Relaxed point defects in Al2BiAs (I-42d)

Each is one defect in a periodic cell, named by the atoms that it adds and removes. Nearby atoms may have rearranged, and its site needn't be the most stable one. Unless it was free, the lattice is the bulk crystal's, which may come from another functional.

Zr in place of one Al atom (Al23As12Bi12Zr, charge +1), loosely relaxed in r2SCAN:
48
Lattice="3.0114 -9.0343 -5.9771 3.0114 9.0343 -5.9771 9.0343 -3.0114 5.9771" pbc="T T T"
Bi 6.02 0.02 -11.902
Bi 6.029 -2.984 -8.997
Bi 5.945 3.07 -8.904
As 9.135 -0.135 -8.818
Al 4.479 -4.673 -7.539
Al 7.505 -1.345 -7.396
Al 4.471 1.263 -7.422
As 6.087 -5.919 -6.124
As 6.023 0.008 -5.965
Bi 9.055 -3.03 -5.937
As 12.09 -0.008 -5.919
Al 7.311 -4.506 -4.46
Al 13.303 -4.52 -4.475
Al 4.723 -1.49 -4.479
Al 10.759 -1.493 -4.452
Al 7.332 1.509 -4.483
Al 4.742 4.525 -4.485
Zr 4.892 -7.469 -4.395
Bi 9.034 -6.039 -2.986
As 6.009 -2.997 -2.994
As 12.037 -3.017 -2.984
Bi 2.997 0.014 -3
Bi 9.037 0.01 -2.975
As 6.06 3.037 -3.02
Al 4.558 1.737 -1.569
Al 10.548 -10.295 -1.479
Al 4.548 -4.274 -1.461
Al 10.519 -4.285 -1.49
Al 1.527 -1.694 -1.465
Al 7.515 -1.712 -1.492
Al 10.546 1.734 -1.486
Al 7.535 4.312 -1.489
Al 7.589 -7.751 -1.426
Bi 6.049 -6.016 0.015
Bi 12.039 -5.999 -0.008
As 3.015 -3.003 0.009
As 9.02 -2.999 -0.007
Bi 6.006 0.024 -0.017
Bi 12.033 0.015 0.021
As 9.034 3.016 -0.007
Al 10.306 -7.458 1.504
Al 7.767 -4.495 1.508
Al 4.339 -1.525 1.489
Al 10.302 -1.499 1.492
Al 7.74 1.511 1.476
As 9.036 -5.98 3.023
Bi 6.053 -3.006 3.009
As 9.011 0.005 2.975

Zr in place of one Al atom (Al23As12Bi12Zr, charge -1, atomic moments summing to 1.1 μB), loosely relaxed in r2SCAN:
48
Lattice="3.0114 -9.0343 -5.9771 3.0114 9.0343 -5.9771 9.0343 -3.0114 5.9771" pbc="T T T"
Bi 6.012 -2.947 -9.028
As 9.16 -0.164 -8.75
Al 4.494 -4.645 -7.556
Al 4.512 1.308 -7.473
Al 7.515 -1.349 -7.389
As 6.135 -5.834 -6.19
As 6.002 -0.002 -5.97
As 6.003 6.032 -5.984
Bi 9.052 -3.042 -5.916
As 12.115 -0.027 -5.909
Zr 4.994 -7.572 -4.537
Al 7.283 -4.507 -4.463
Al 13.273 -4.503 -4.524
Al 4.696 -1.487 -4.478
Al 10.763 -1.502 -4.456
Al 7.347 1.514 -4.532
Al 4.721 4.536 -4.503
As 6.078 3.041 -3.077
Bi 3.054 -6.057 -2.99
Bi 8.99 -6.056 -2.972
As 5.983 -2.997 -2.991
As 12.025 -3.024 -2.971
Bi 2.978 0.01 -2.974
Bi 9.012 -0.001 -2.979
As 12.045 2.991 -2.999
Al 4.553 1.801 -1.598
Al 10.534 -10.322 -1.496
Al 4.478 -4.301 -1.498
Al 10.497 -4.3 -1.492
Al 1.453 -1.725 -1.474
Al 7.469 -1.708 -1.478
Al 10.528 1.727 -1.496
Al 7.526 4.327 -1.515
Al 7.593 -7.812 -1.397
Bi 6.055 -6.016 -0.036
Bi 12.016 -6.016 0
As 9 -3.001 -0.008
Bi 5.934 0.026 -0.009
Bi 12.024 0 0.004
As 8.993 2.996 -0.022
Bi 11.983 6 -0.009
Al 7.759 -4.54 1.495
Al 4.273 -1.546 1.542
Al 10.294 -1.498 1.497
Al 7.696 1.504 1.473
Al 10.367 -7.556 1.562
Bi 6.06 -3.018 2.964
As 8.997 0.019 2.967

Zr in place of one Al atom (Al23As12Bi12Zr, charge -3, atomic moments summing to 0.9 μB), loosely relaxed in r2SCAN:
48
Lattice="3.0114 -9.0343 -5.9771 3.0114 9.0343 -5.9771 9.0343 -3.0114 5.9771" pbc="T T T"
Bi 6.052 -2.964 -9.029
As 9.127 -0.156 -8.666
Al 4.548 -4.69 -7.522
Al 4.564 1.327 -7.51
Al 7.529 -1.345 -7.341
As 6.108 -5.962 -6.12
Bi 14.605 -2.99 -6.075
As 6.074 5.824 -6.051
Bi 3.001 -3.058 -5.941
Bi 9.062 -3.092 -5.906
As 5.998 0.002 -5.942
Zr 4.933 -7.978 -4.778
Al 7.297 -4.575 -4.459
Al 13.203 -4.57 -4.474
Al 4.708 -1.509 -4.456
Al 10.784 -1.504 -4.479
Al 7.363 1.518 -4.509
Al 4.768 4.485 -4.512
Bi 3.135 -6.194 -3.193
Bi 9.011 -6.106 -2.955
As 6.018 -3.036 -2.987
Bi 3.02 0.034 -2.956
Bi 9.08 0.016 -2.977
As 6.113 3.046 -3.033
As 12.009 -3.033 -2.934
Al 10.335 -10.267 -1.658
Al 4.503 -4.466 -1.585
Al 4.607 1.785 -1.558
Al 7.628 4.405 -1.584
Al 7.557 -1.735 -1.492
Al 10.628 1.813 -1.536
Al 10.509 -4.335 -1.447
Al 7.534 -7.794 -1.348
Al 1.805 -1.239 -0.844
Bi 6.089 -5.981 0.037
As 9 -3.058 0.033
Bi 5.998 -0.038 -0.043
Bi 12.035 -0.003 -0.02
As 8.981 2.963 -0.043
As 9.102 -9.01 0.075
Al 3.728 -1.136 1.104
Al 7.709 1.462 1.448
Al 10.313 -1.519 1.482
Al 10.313 -7.509 1.67
Al 7.752 -4.497 1.683
Bi 5.814 -2.813 2.692
As 9.027 0.009 2.97
As 9.2 -5.864 3.137

Zr in place of one Al atom (Al23As12Bi12Zr, charge -2, atomic moments summing to 0.5 μB), loosely relaxed in r2SCAN:
48
Lattice="3.0114 -9.0343 -5.9771 3.0114 9.0343 -5.9771 9.0343 -3.0114 5.9771" pbc="T T T"
Bi 5.984 0.074 -11.877
Bi 6.024 -2.892 -8.987
As 9.139 -0.045 -8.8
Al 4.547 -4.697 -7.578
Al 4.542 1.299 -7.473
Al 7.671 -1.385 -7.34
As 6.294 -5.781 -6.308
Bi 3.056 -3.039 -5.974
As 6.073 -0.001 -5.997
Bi 3.013 3.03 -5.979
As 5.959 6.101 -5.929
Bi 8.867 -3.218 -5.687
Zr 5.059 -7.345 -4.589
Al 10.737 -1.568 -4.583
Al 13.284 -4.493 -4.521
Al 4.779 -1.519 -4.511
Al 7.384 1.537 -4.542
Al 4.704 4.563 -4.461
Al 6.547 -5.234 -3.75
As 6.123 3.068 -3.087
Bi 3.025 -5.996 -2.975
Bi 9.118 -5.999 -3.001
As 12.044 -2.982 -2.989
Bi 3.026 -0.029 -3.039
Bi 9.063 -0.016 -3.031
As 5.985 -2.962 -2.917
Al 4.597 1.754 -1.672
Al 10.546 -10.295 -1.487
Al 7.667 -7.751 -1.469
Al 10.595 -4.304 -1.48
Al 7.529 -1.693 -1.469
Al 10.534 1.736 -1.519
Al 4.427 -4.212 -1.445
Al 1.448 -1.636 -1.445
Al 7.464 4.42 -1.434
Bi 6.067 -5.979 -0.076
As 9.013 3.022 -0.052
As 9.058 -3.007 -0.014
Bi 5.989 0.049 -0.013
As 9.104 -9.025 0.072
Al 7.738 -4.486 1.493
Al 4.274 -1.458 1.541
Al 10.332 -1.499 1.488
Al 7.758 1.525 1.464
Al 10.352 -7.502 1.556
As 9.024 0.006 2.947
As 9.036 -5.978 2.991
Bi 6.028 -2.975 2.98

Zr in place of one Al atom (Al23As12Bi12Zr, atomic moments summing to 0.6 μB), loosely relaxed in r2SCAN:
48
Lattice="3.0114 -9.0343 -5.9771 3.0114 9.0343 -5.9771 9.0343 -3.0114 5.9771" pbc="T T T"
Bi 6.008 -2.954 -9.028
Bi 6.037 2.994 -8.957
As 9.167 -0.186 -8.741
Al 4.466 -4.651 -7.57
Al 4.494 1.294 -7.458
Al 7.498 -1.367 -7.383
As 6.122 -5.865 -6.223
As 6.011 0.007 -5.97
Bi 3.063 -8.925 -5.859
Bi 9.042 -3.05 -5.901
As 12.097 -0.003 -5.89
Al 7.266 -4.521 -4.464
Al 13.317 -4.46 -4.519
Al 4.703 -1.495 -4.494
Al 7.346 1.509 -4.508
Al 4.734 4.539 -4.486
Zr 5.12 -7.438 -4.388
Al 10.757 -1.497 -4.444
Bi 8.985 -6.067 -2.992
As 5.981 -2.999 -2.994
As 12.025 -3.019 -2.972
Bi 2.976 -0.003 -3.004
Bi 9.022 0.004 -2.968
As 6.074 3.033 -3.048
Al 4.551 1.748 -1.613
Al 10.558 -10.303 -1.453
Al 4.482 -4.287 -1.482
Al 10.492 -4.303 -1.503
Al 7.485 -1.715 -1.49
Al 10.541 1.734 -1.485
Al 7.527 4.317 -1.492
Al 7.582 -7.779 -1.389
Al 1.476 -1.665 -1.418
Bi 6.046 -5.999 -0.006
Bi 12.011 -6.018 -0.008
As 3.017 -2.983 0.024
As 9.005 -3.003 -0.012
Bi 5.97 0.036 -0.015
Bi 12.033 0.011 0.02
As 9.031 3.027 -0.009
Al 7.772 -4.522 1.515
Al 4.331 -1.528 1.534
Al 10.294 -1.497 1.487
Al 7.722 1.521 1.469
Al 10.345 -7.512 1.568
As 9.049 -5.995 3.03
Bi 6.078 -3.014 3.015
As 8.992 0.009 2.963

Zr in place of one Al atom (Al23As12Bi12Zr, charge +1), loosely relaxed in HSE06:
48
Lattice="3.0114 -9.0343 -5.9771 3.0114 9.0343 -5.9771 9.0343 -3.0114 5.9771" pbc="T T T"
Bi 6.004 0.01 -11.906
Bi 6.033 -2.995 -8.993
Bi 5.951 3.054 -8.925
As 9.125 -0.117 -8.824
Al 4.477 -4.666 -7.528
Al 7.503 -1.348 -7.398
Al 4.477 1.276 -7.426
As 6.085 -5.921 -6.107
As 6.023 0.01 -5.964
Bi 9.052 -3.026 -5.935
As 12.089 -0.003 -5.918
Al 7.324 -4.502 -4.45
Al 13.303 -4.53 -4.456
Al 4.72 -1.489 -4.478
Al 7.339 1.511 -4.484
Al 4.738 4.52 -4.487
Zr 4.855 -7.473 -4.404
Al 10.748 -1.486 -4.45
Bi 9.031 -6.039 -2.983
As 6.01 -2.995 -2.991
As 12.035 -3.006 -2.982
Bi 3.003 0.017 -3.003
Bi 9.032 0.01 -2.975
As 6.058 3.033 -3.018
Al 4.556 1.731 -1.562
Al 10.545 -10.288 -1.487
Al 4.545 -4.29 -1.473
Al 10.523 -4.297 -1.495
Al 1.539 -1.695 -1.472
Al 7.518 -1.705 -1.491
Al 10.546 1.724 -1.492
Al 7.533 4.315 -1.487
Al 7.592 -7.74 -1.428
Bi 6.047 -6.016 0.011
Bi 12.04 -5.996 -0.002
As 3.027 -3.007 0.012
As 9.028 -3.002 -0.014
Bi 6.011 0.03 -0.014
Bi 12.029 0.012 0.024
As 9.039 3.013 -0.009
Al 10.316 -7.459 1.506
Al 7.761 -4.498 1.498
Al 4.347 -1.521 1.493
Al 10.309 -1.501 1.493
Al 7.733 1.521 1.485
As 9.034 -5.978 3.019
Bi 6.059 -3.017 3.01
As 9.02 0.012 2.973

Zr in place of one Al atom (Al23As12Bi12Zr, atomic moments summing to 0.6 μB), loosely relaxed in HSE06:
48
Lattice="3.0114 -9.0343 -5.9771 3.0114 9.0343 -5.9771 9.0343 -3.0114 5.9771" pbc="T T T"
Bi 6.004 -2.974 -9.027
Bi 5.994 3.018 -8.982
As 9.142 -0.181 -8.789
Al 4.474 -4.648 -7.548
Al 4.495 1.296 -7.471
Al 7.496 -1.373 -7.399
As 6.123 -5.845 -6.164
As 6.006 0.001 -5.98
As 6.009 6.024 -5.988
Bi 9.056 -3.034 -5.927
Bi 15.022 -3.007 -5.94
As 12.087 -0.016 -5.942
Zr 4.999 -7.515 -4.471
Al 7.314 -4.488 -4.456
Al 13.284 -4.507 -4.51
Al 4.698 -1.485 -4.481
Al 10.754 -1.49 -4.464
Al 7.334 1.507 -4.511
Al 4.718 4.525 -4.499
Bi 9.005 -6.049 -2.981
As 5.99 -2.993 -2.992
As 12.022 -3.014 -2.986
Bi 2.977 0.002 -2.985
Bi 9.015 -0.003 -2.987
As 6.05 3.026 -3.041
As 12.03 3.019 -2.992
Al 4.54 1.745 -1.572
Al 10.541 -10.33 -1.497
Al 4.481 -4.31 -1.512
Al 10.506 -4.3 -1.497
Al 1.462 -1.705 -1.469
Al 7.487 -1.701 -1.485
Al 10.532 1.713 -1.502
Al 7.52 4.307 -1.499
Al 7.57 -7.772 -1.433
Bi 6.028 -6.019 -0.03
Bi 12.016 -6.004 -0.002
As 9.007 -3.002 -0.015
Bi 5.968 0.024 -0.002
Bi 12.025 -0.001 0.005
As 9.012 2.993 -0.018
Al 10.32 -7.514 1.517
Al 7.744 -4.528 1.48
Al 4.317 -1.559 1.503
Al 10.303 -1.504 1.493
Al 7.708 1.508 1.482
Bi 6.05 -3.037 2.983
As 9.002 0.008 2.968

Zr in place of one Al atom (Al23As12Bi12Zr, charge -1), loosely relaxed in HSE06:
48
Lattice="3.0114 -9.0343 -5.9771 3.0114 9.0343 -5.9771 9.0343 -3.0114 5.9771" pbc="T T T"
Bi 6.018 -2.942 -9.019
As 9.173 -0.217 -8.728
Al 4.505 -4.696 -7.608
Al 4.503 1.307 -7.491
Al 7.555 -1.449 -7.317
As 6.161 -5.995 -6.392
As 6.03 0.013 -6.011
As 12.095 -0.052 -5.854
Bi 3.149 -8.816 -5.772
Bi 8.813 -3.265 -5.705
Al 4.683 -1.472 -4.55
Al 7.386 1.528 -4.564
Al 13.364 -4.422 -4.534
Al 10.668 -1.596 -4.507
Al 4.725 4.554 -4.489
Zr 5.33 -7.263 -4.302
Al 6.729 -4.824 -4.118
Bi 2.963 -0.018 -3.069
As 6.13 3.058 -3.102
Bi 8.987 -6.093 -3.024
Bi 3.038 -6.005 -2.981
As 12.013 -3.021 -2.986
Bi 9.046 0.018 -3.01
As 5.931 -2.831 -2.926
Bi 9.085 6.023 -2.916
Al 4.616 1.688 -1.755
Al 10.495 -4.342 -1.517
Al 4.472 -4.238 -1.5
Al 7.507 -1.632 -1.459
Al 10.547 1.748 -1.517
Al 10.597 -10.314 -1.426
Al 7.648 -7.82 -1.404
Al 1.487 -1.598 -1.381
Al 7.459 4.372 -1.428
Bi 6.077 -5.992 -0.085
Bi 12.036 -6.067 -0.038
As 3.017 -2.957 0.042
As 9.012 -3.003 -0.028
Bi 12.041 0.027 -0.009
Bi 5.982 0.086 0.004
As 9.059 3.063 -0.034
Al 7.74 -4.507 1.507
Al 4.372 -1.522 1.548
Al 10.299 -1.48 1.459
Al 7.757 1.56 1.452
Al 10.344 -7.501 1.569
As 8.989 0.01 2.933
As 9.064 -5.949 3.033

Zr in place of one Al atom (Al23As12Bi12Zr, charge -3, atomic moments summing to 1 μB), loosely relaxed in HSE06:
48
Lattice="3.0114 -9.0343 -5.9771 3.0114 9.0343 -5.9771 9.0343 -3.0114 5.9771" pbc="T T T"
Bi 6.048 -2.969 -9.027
As 9.131 -0.155 -8.669
Al 4.547 -4.686 -7.519
Al 4.562 1.322 -7.51
Al 7.527 -1.356 -7.343
As 6.113 -5.969 -6.121
Bi 14.605 -2.987 -6.073
As 6.074 5.83 -6.053
Bi 3 -3.057 -5.942
Bi 9.06 -3.091 -5.911
As 5.997 -0.006 -5.94
Zr 4.921 -7.966 -4.755
Al 7.306 -4.573 -4.463
Al 13.212 -4.567 -4.475
Al 4.697 -1.512 -4.452
Al 10.774 -1.509 -4.482
Al 7.368 1.517 -4.511
Al 4.76 4.489 -4.514
Bi 3.118 -6.175 -3.173
Bi 9.012 -6.106 -2.96
As 6.025 -3.034 -2.992
Bi 3.02 0.032 -2.952
Bi 9.078 0.011 -2.977
As 6.117 3.051 -3.036
As 12.002 -3.037 -2.936
Al 10.337 -10.278 -1.667
Al 4.511 -4.464 -1.585
Al 4.613 1.775 -1.566
Al 7.63 4.415 -1.582
Al 7.555 -1.732 -1.489
Al 10.628 1.804 -1.538
Al 10.507 -4.347 -1.446
Al 7.536 -7.782 -1.346
Al 1.817 -1.21 -0.82
Bi 6.086 -5.981 0.038
As 9.001 -3.06 0.032
Bi 6.003 -0.036 -0.045
Bi 12.035 -0.008 -0.023
As 8.987 2.968 -0.046
As 9.1 -9.019 0.069
Al 3.743 -1.134 1.105
Al 7.708 1.465 1.443
Al 10.321 -1.526 1.484
Al 10.305 -7.506 1.663
Al 7.742 -4.501 1.678
Bi 5.816 -2.822 2.695
As 9.03 0.011 2.965
As 9.193 -5.861 3.136

Zr in place of one Al atom (Al23As12Bi12Zr, charge -2, atomic moments summing to 0.6 μB), loosely relaxed in HSE06:
48
Lattice="3.0114 -9.0343 -5.9771 3.0114 9.0343 -5.9771 9.0343 -3.0114 5.9771" pbc="T T T"
Bi 6.028 -2.897 -8.983
As 9.137 -0.042 -8.811
Al 4.547 -4.69 -7.582
Al 4.539 1.309 -7.471
Al 7.675 -1.393 -7.339
As 6.277 -5.792 -6.297
Bi 3.057 -3.039 -5.974
As 6.074 0.002 -5.999
Bi 3.011 3.03 -5.974
Bi 15.018 -2.948 -5.907
As 5.964 6.096 -5.926
Bi 8.844 -3.238 -5.678
Zr 5.049 -7.336 -4.569
Al 10.725 -1.571 -4.589
Al 13.29 -4.499 -4.517
Al 4.774 -1.515 -4.511
Al 7.392 1.535 -4.539
Al 4.696 4.56 -4.458
Al 6.578 -5.235 -3.747
As 6.121 3.066 -3.083
Bi 3.012 -5.975 -2.966
Bi 9.134 -5.999 -2.995
As 12.047 -2.977 -2.992
Bi 3.027 -0.029 -3.036
Bi 9.063 -0.018 -3.03
As 5.992 -2.958 -2.921
Al 4.59 1.752 -1.668
Al 10.55 -10.296 -1.491
Al 7.668 -7.742 -1.481
Al 10.604 -4.304 -1.476
Al 7.529 -1.681 -1.466
Al 10.538 1.724 -1.522
Al 4.436 -4.215 -1.448
Al 1.454 -1.638 -1.449
Al 7.458 4.423 -1.428
Bi 6.068 -5.98 -0.085
As 9.02 3.021 -0.058
As 9.057 -3.006 -0.013
Bi 5.985 0.054 -0.016
As 9.098 -9.027 0.066
Al 10.35 -7.498 1.549
Al 7.727 -4.489 1.489
Al 4.289 -1.46 1.537
Al 10.338 -1.5 1.491
Al 7.752 1.527 1.455
As 9.023 0.013 2.94
As 9.034 -5.975 2.989
Bi 6.026 -2.979 2.99

Te in place of one As atom (Al24As11Bi12Te, charge -1), loosely relaxed in r2SCAN:
48
Lattice="3.0114 -9.0343 -5.9771 3.0114 9.0343 -5.9771 9.0343 -3.0114 5.9771" pbc="T T T"
Bi 5.958 -2.997 -8.973
Al 7.592 -1.335 -7.569
Al 4.448 1.39 -7.575
Al 4.52 -4.726 -7.449
As 6.017 -6.009 -5.953
Bi 9.035 -3.02 -5.989
As 12.004 -0.063 -6.032
Bi 3.012 3.07 -5.981
Te 5.927 -0.079 -5.905
As 6.023 5.989 -5.802
Al 4.687 -7.608 -4.573
Al 13.374 -4.421 -4.555
Al 7.329 -4.527 -4.48
Al 10.721 -1.489 -4.49
Al 7.403 1.598 -4.411
Al 4.709 4.509 -4.381
Al 3.981 -2.203 -3.634
Bi 3.012 -6.043 -3.088
As 6.036 -8.997 -3.015
Bi 9.038 -6.013 -2.973
As 12.017 -3 -3.026
Bi 2.988 0.226 -2.99
As 6.139 -3.085 -2.913
Bi 9.055 0.022 -2.94
As 6.044 3.032 -2.928
Al 1.992 -2.085 -1.848
Al 4.318 -4.146 -1.599
Al 7.498 -7.726 -1.465
Al 10.535 -4.261 -1.498
Al 7.535 -1.698 -1.455
Al 10.575 1.788 -1.503
Al 7.577 4.332 -1.489
Al 10.607 -10.368 -1.441
Al 4.547 1.763 -1.435
Bi 0.146 -0.172 -0.2
Bi 5.953 -5.955 -0.084
Bi 11.993 -6.039 -0.023
As 9.042 -2.996 0.013
Bi 6.02 0.006 0.039
As 9.048 3.028 0.008
Al 10.258 -7.581 1.416
Al 7.735 -4.545 1.457
Al 10.279 -1.418 1.47
Al 7.753 1.543 1.513
Al 4.325 -1.513 1.564
As 9.05 -6.034 2.921
Bi 6.087 -3.009 2.993
As 9.017 0.039 3.002

Te in place of one As atom (Al24As11Bi12Te, atomic moments summing to 0.3 μB), relaxed in r2SCAN:
48
Lattice="3.0114 -9.0343 -5.9771 3.0114 9.0343 -5.9771 9.0343 -3.0114 5.9771" pbc="T T T"
Bi 5.997 -3.018 -8.999
Al 7.596 -1.351 -7.57
Al 4.445 1.384 -7.584
Al 4.536 -4.736 -7.474
As 6.019 -6.01 -5.963
Bi 9.032 -3.023 -5.981
As 12.037 -0.061 -6.015
Bi 9.04 2.97 -5.978
Bi 3.018 3.063 -5.992
Te 5.912 -0.105 -5.904
Al 4.712 -7.569 -4.535
Al 7.31 -4.517 -4.48
Al 13.342 -4.48 -4.517
Al 10.733 -1.5 -4.501
Al 4.752 4.539 -4.469
Al 7.378 1.55 -4.377
Al 4.073 -2.069 -3.784
Bi 3.03 -6.014 -3.057
As 6.039 -9.021 -3.026
Bi 9.027 -6.011 -2.985
As 12.015 -3.012 -3.026
Bi 2.967 0.21 -2.961
As 6.039 3.052 -2.962
As 6.092 -3.092 -2.894
Bi 9.061 -0.01 -2.938
Al 1.683 -1.805 -1.646
Al 10.584 -10.356 -1.488
Al 7.539 -7.769 -1.495
Al 4.508 -4.336 -1.476
Al 10.522 -4.266 -1.504
Al 10.566 1.773 -1.505
Al 7.564 4.33 -1.489
Al 7.529 -1.706 -1.448
Al 4.564 1.783 -1.443
Bi 11.986 -6.057 -0.057
Bi 0.063 -0.095 -0.088
As 3.043 -3.028 0.016
As 9.036 -3.007 0.012
Bi 6.025 0.018 0.028
As 9.041 3.02 -0.005
Al 10.283 -7.559 1.435
Al 7.748 -4.532 1.483
Al 4.312 -1.52 1.505
Al 10.28 -1.424 1.451
Al 7.75 1.543 1.508
As 9.052 -6.026 2.941
Bi 6.057 -3.01 2.976
As 9.022 0.034 2.988

Te in place of one As atom (Al24As11Bi12Te, charge -1), relaxed in HSE06:
48
Lattice="3.0114 -9.0343 -5.9771 3.0114 9.0343 -5.9771 9.0343 -3.0114 5.9771" pbc="T T T"
Bi 5.95 -2.986 -8.964
Al 7.588 -1.313 -7.57
Al 4.475 1.389 -7.571
Al 4.52 -4.729 -7.445
Bi 9.018 -3.003 -5.985
As 12.012 -0.056 -6.03
Bi 3.02 3.061 -5.981
As 6.009 -6.024 -5.943
Te 5.908 -0.113 -5.894
As 6.019 5.993 -5.804
Al 4.654 -7.619 -4.577
Al 13.388 -4.402 -4.555
Al 7.335 -4.537 -4.478
Al 10.722 -1.491 -4.491
Al 7.408 1.586 -4.44
Al 4.701 4.512 -4.378
Al 3.969 -2.212 -3.636
Bi 3.011 -6.017 -3.094
As 6.042 -8.991 -3.028
Bi 9.038 -6.033 -2.973
As 12.021 -2.997 -3.012
Bi 2.985 0.233 -2.989
As 6.137 -3.088 -2.917
Bi 9.046 0.011 -2.949
As 6.056 3.026 -2.943
Al 1.987 -2.079 -1.85
Al 4.323 -4.15 -1.591
Al 7.491 -7.722 -1.454
Al 10.531 -4.274 -1.498
Al 7.533 -1.697 -1.451
Al 10.571 1.775 -1.501
Al 7.569 4.343 -1.484
Al 10.616 -10.385 -1.42
Al 4.551 1.768 -1.437
Bi 0.155 -0.202 -0.224
Bi 5.955 -5.939 -0.083
Bi 12.002 -6.031 -0.036
As 9.047 -2.993 0.014
Bi 6.018 0.013 0.039
As 9.058 3.043 0.007
Al 10.265 -7.56 1.411
Al 7.734 -4.543 1.451
Al 10.279 -1.41 1.475
Al 7.754 1.544 1.506
Al 4.34 -1.516 1.562
As 9.042 -6.027 2.928
Bi 6.099 -3.017 3.001
As 9.005 0.038 3.011

Te in place of one As atom (Al24As11Bi12Te, atomic moments summing to 0.3 μB), relaxed in HSE06:
48
Lattice="3.0114 -9.0343 -5.9771 3.0114 9.0343 -5.9771 9.0343 -3.0114 5.9771" pbc="T T T"
Bi 5.991 -3.012 -8.988
Al 7.592 -1.335 -7.571
Al 4.47 1.384 -7.575
Al 4.536 -4.735 -7.47
As 6.019 -6.02 -5.961
Bi 9.016 -3.01 -5.981
As 12.037 -0.056 -6.011
Bi 9.046 2.986 -5.971
Bi 3.026 3.053 -5.986
Te 5.9 -0.132 -5.897
Al 4.698 -7.569 -4.531
Al 7.321 -4.528 -4.479
Al 13.348 -4.478 -4.512
Al 10.728 -1.503 -4.5
Al 4.742 4.543 -4.465
Al 7.378 1.542 -4.403
Al 4.071 -2.078 -3.789
Bi 3.023 -5.998 -3.065
As 6.046 -9.018 -3.034
Bi 9.03 -6.026 -2.985
As 12.024 -3.004 -3.017
Bi 9.054 -0.012 -2.952
Bi 2.972 0.208 -2.96
As 6.044 3.046 -2.975
As 6.098 -3.089 -2.9
Al 1.668 -1.792 -1.632
Al 10.582 -10.362 -1.484
Al 7.534 -7.762 -1.488
Al 4.508 -4.336 -1.483
Al 10.522 -4.273 -1.511
Al 10.564 1.755 -1.501
Al 7.552 4.336 -1.484
Al 7.53 -1.696 -1.448
Al 4.572 1.779 -1.442
Bi 11.99 -6.048 -0.07
Bi 0.055 -0.094 -0.085
As 3.041 -3.03 0.012
As 9.04 -3.005 0.007
Bi 6.025 0.019 0.033
As 9.045 3.025 -0.008
Al 10.291 -7.548 1.431
Al 7.751 -4.529 1.484
Al 4.322 -1.524 1.502
Al 10.283 -1.425 1.453
Al 7.749 1.542 1.504
As 9.049 -6.028 2.949
Bi 6.056 -3.019 2.979
As 9.02 0.033 2.991

Se in place of one Bi atom (Al24As12Bi11Se, charge -1), loosely relaxed in r2SCAN:
48
Lattice="3.0114 -9.0343 -5.9771 3.0114 9.0343 -5.9771 9.0343 -3.0114 5.9771" pbc="T T T"
Bi 6.086 -3.027 -8.927
Al 4.501 -4.698 -7.455
Al 4.489 1.29 -7.515
Al 7.5 -1.25 -7.434
Al 3.725 6.817 -6.688
As 6.019 -6.022 -6.011
Bi 3.027 -2.96 -5.976
Bi 9.045 -2.976 -5.976
As 5.977 0.036 -5.957
Bi 3.028 3.026 -5.966
As 6.001 6.015 -5.908
Al 13.763 -4.666 -4.871
Al 4.626 -7.427 -4.533
Al 7.288 -4.489 -4.5
Al 10.837 -1.541 -4.463
Al 7.35 1.485 -4.477
Al 4.648 -1.393 -4.38
Al 4.806 4.456 -4.413
As 12.256 -3.113 -3.175
As 5.925 -8.987 -3.041
Bi 9.031 -5.981 -2.999
Bi 2.955 -5.945 -2.988
As 6.015 -2.966 -2.999
Bi 9.1 -0.014 -2.986
As 6.06 2.939 -2.946
Bi 2.806 -0.165 -2.75
Al 10.651 -4.252 -1.598
Al 4.451 1.649 -1.56
Al 7.473 -7.691 -1.533
Al 4.486 -4.228 -1.503
Al 7.553 -1.707 -1.49
Al 10.549 1.784 -1.475
Al 7.514 4.31 -1.485
Al 10.575 -10.244 -1.448
As 9.116 -2.987 -0.051
Se 12.004 -11.663 0.009
As 8.997 -8.994 -0.03
Bi 5.999 -5.967 -0.009
Bi 6.007 0.002 -0.001
As 8.993 3.016 -0.011
Al 10.282 -7.454 1.453
Al 7.789 -4.468 1.452
Al 4.291 -1.489 1.536
Al 7.722 1.515 1.501
Al 10.405 -1.542 1.56
As 9.018 -5.973 2.966
Bi 6.074 -2.99 3.031
As 9.053 0.019 2.98

Se in place of one Bi atom (Al24As12Bi11Se, charge +1), relaxed in HSE06:
48
Lattice="3.0114 -9.0343 -5.9771 3.0114 9.0343 -5.9771 9.0343 -3.0114 5.9771" pbc="T T T"
Bi 6.038 -2.983 -8.972
As 8.974 0.001 -9
Bi 5.978 3.006 -8.971
Al 4.493 -4.699 -7.475
Al 7.512 -1.282 -7.439
Al 4.497 1.301 -7.442
As 5.97 -6.047 -5.997
Bi 9.002 -3.017 -5.956
Se 15.046 -2.997 -5.963
As 5.996 0.005 -5.952
As 12.048 -0.011 -5.968
Bi 3.005 3.035 -5.961
Bi 9.019 3.02 -5.969
Al 4.637 -7.543 -4.521
Al 7.268 -4.537 -4.469
Al 13.414 -4.47 -4.516
Al 4.698 -1.506 -4.453
Al 10.728 -1.496 -4.474
Al 7.306 1.51 -4.466
Al 4.736 4.529 -4.467
Bi 9.023 -6.016 -2.992
As 6.006 -3.004 -2.981
As 12.084 -2.99 -3.031
Bi 2.986 0.033 -2.956
Bi 9.028 0.008 -2.979
As 6.021 3.022 -2.975
Bi 9.048 6.001 -2.958
As 12.03 3.074 -2.939
Al 7.506 -7.733 -1.514
Al 4.499 -4.294 -1.5
Al 10.563 -4.304 -1.527
Al 7.526 -1.714 -1.487
Al 4.523 1.727 -1.477
Al 10.534 1.725 -1.489
Al 7.513 4.307 -1.46
Al 10.557 -10.38 -1.441
Al 1.468 -1.624 -1.427
Bi 12.027 -6.01 0.008
As 2.99 -2.968 0.02
As 9.056 -3.008 -0.024
Bi 6.044 0.02 0.012
As 9.07 3.041 0.014
Al 10.304 -7.489 1.521
Al 7.751 -4.498 1.48
Al 4.33 -1.48 1.522
Al 10.321 -1.497 1.493
Al 7.754 1.519 1.534
As 9.031 -0.034 3.031
